Relaxed structures: P-31c Ti6O(0001) on Fddd TiGe2(010)

1 cell of Ti6O(0001) on 1 of TiGe2(010), with [2-1-10] along [100]; the film is strained by −1.0% and −1.6% in the plane and +0.7% along its normal. The learned potential PET-MAD placed the film on the substrate, for up to three pairs of terminations. DFT then relaxed up to 6 Å on each side of the interface, with the rest of the substrate held and the rest of the film rigid, and the same atoms of each slab alone.

The interface (12 Ge, 3 O and 24 Ti atoms), relaxed in r2SCAN+rVV10:
39
Lattice="5.0156 0 0 2.5078 4.3698 0 0 0 40.32" pbc="T T F"
Ge 3.773 2.191 7.058
Ti 0.006 0.001 7.772
Ge 1.263 2.184 8.269
Ge 5.019 4.365 8.879
Ti 3.761 2.184 9.827
Ge 0.002 0 10.499
Ge 6.267 2.185 11.14
Ti 2.507 0.002 11.865
Ge 3.762 2.185 12.598
Ge 0 0 13.328
Ti 1.279 2.17 14.169
Ge 5.035 4.369 14.771
Ge 3.82 2.2 15.447
Ti 7.479 4.336 16.076
Ge 1.474 2.037 17.05
Ti 4.016 2.121 18.098
Ge 5.409 4.241 18.468
Ge 2.881 4.328 18.674
Ti 1.615 2.076 20.099
Ti 4.16 3.498 20.727
Ti 4.123 0.722 20.75
Ti 0.906 0.697 22.843
Ti 5.929 3.5 22.846
Ti 3.295 2.135 22.915
O 2.554 3.642 24.118
Ti 4.224 0.688 25.361
Ti 1.699 2.185 25.359
Ti 4.205 3.621 25.369
Ti 0.897 0.7 27.615
Ti 3.387 2.143 27.616
Ti 5.897 3.634 27.619
O 2.551 0.704 28.861
Ti 4.207 0.693 30.087
Ti 1.716 2.143 30.083
Ti 4.227 3.624 30.079
Ti 0.859 0.659 32.322
Ti 3.372 2.198 32.318
Ti 5.942 3.61 32.325
O 2.558 3.609 33.339

The slab of Fddd TiGe2(010) alone (12 Ge and 6 Ti atoms), relaxed in r2SCAN+rVV10:
18
Lattice="5.0156 0 0 2.5078 4.3698 0 0 0 25.6" pbc="T T F"
Ge 3.773 2.191 6.891
Ti 0.006 0.001 7.606
Ge 1.263 2.184 8.102
Ge 5.019 4.365 8.713
Ti 3.761 2.184 9.66
Ge 0.002 0 10.333
Ge 6.267 2.185 10.974
Ti 2.507 0.002 11.698
Ge 3.762 2.185 12.432
Ge 0 0 13.161
Ti 6.269 2.185 13.984
Ge 2.51 0.002 14.614
Ge 3.762 2.19 15.28
Ti 5.011 0.001 15.957
Ge 1.251 2.171 16.895
Ge 2.543 0 17.583
Ti 3.751 2.214 18.014
Ge 0.039 0.066 18.761

The strained slab of P-31c Ti6O(0001) alone (3 O and 18 Ti atoms), relaxed in r2SCAN+rVV10:
21
Lattice="5.0156 0 0 2.5078 4.3698 0 0 0 25.92" pbc="T T F"
Ti 4.208 0.715 6.621
Ti 1.7 2.138 6.632
Ti 4.224 3.608 6.616
Ti 0.875 0.668 8.811
Ti 3.387 2.179 8.813
Ti 5.919 3.609 8.802
O 2.548 3.607 10.069
Ti 4.223 0.677 11.311
Ti 1.708 2.168 11.311
Ti 4.207 3.598 11.316
Ti 0.901 0.693 13.57
Ti 3.391 2.136 13.572
Ti 5.901 3.627 13.574
O 2.555 0.697 14.816
Ti 4.211 0.686 16.043
Ti 1.72 2.136 16.038
Ti 4.231 3.616 16.034
Ti 0.863 0.652 18.277
Ti 3.376 2.19 18.274
Ti 5.946 3.602 18.281
O 2.562 3.602 19.294

The interface (12 Ge, 3 O and 24 Ti atoms), relaxed in r2SCAN+rVV10:
39
Lattice="5.0156 0 0 2.5078 4.3698 0 0 0 40.32" pbc="T T F"
Ge 3.773 2.191 7.436
Ti 0.006 0.001 8.151
Ge 1.263 2.184 8.647
Ge 5.019 4.365 9.258
Ti 3.761 2.184 10.205
Ge 0.002 0 10.878
Ge 6.267 2.185 11.519
Ti 2.507 0.002 12.243
Ge 3.762 2.185 12.977
Ge 0 0 13.706
Ti 6.269 2.191 14.487
Ge 2.519 0.013 15.139
Ge 3.772 2.188 15.838
Ti 0.032 0.025 16.532
Ge 6.264 2.26 17.274
Ge 2.361 0.078 18.105
Ti 3.93 2.039 18.636
Ge 2.433 4.003 19.193
O 5.165 2.29 20.204
Ti 1.815 2.358 21.224
Ti 4.394 3.806 21.161
Ti 4.337 0.95 21.406
Ti 1.064 0.871 23.509
Ti 3.493 2.429 23.52
Ti 6.01 3.767 23.517
O 2.653 3.855 24.765
Ti 4.334 0.913 26.007
Ti 1.834 2.403 26.006
Ti 4.309 3.848 26.017
Ti 0.988 0.955 28.268
Ti 3.518 2.382 28.268
Ti 6 3.828 28.27
O 5.168 2.389 29.514
Ti 4.337 0.945 30.725
Ti 1.805 2.38 30.728
Ti 4.332 3.826 30.721
Ti 1.009 0.92 32.943
Ti 3.5 2.389 32.941
Ti 6.024 3.844 32.932

The strained slab of P-31c Ti6O(0001) alone (3 O and 18 Ti atoms), relaxed in r2SCAN+rVV10:
21
Lattice="5.0156 0 0 2.5078 4.3698 0 0 0 25.92" pbc="T T F"
O 5.199 2.416 6.631
Ti 4.384 0.992 7.634
Ti 1.826 2.405 7.636
Ti 4.388 3.84 7.63
Ti 1.02 0.938 9.859
Ti 3.544 2.435 9.867
Ti 6.06 3.862 9.856
O 2.697 3.87 11.108
Ti 1.871 2.427 12.35
Ti 4.371 0.937 12.35
Ti 4.346 3.872 12.36
Ti 1.026 0.979 14.611
Ti 3.555 2.407 14.611
Ti 6.037 3.852 14.613
O 5.205 2.413 15.856
Ti 4.374 0.969 17.068
Ti 1.842 2.405 17.071
Ti 4.369 3.851 17.064
Ti 1.046 0.944 19.286
Ti 3.537 2.414 19.284
Ti 6.061 3.868 19.275
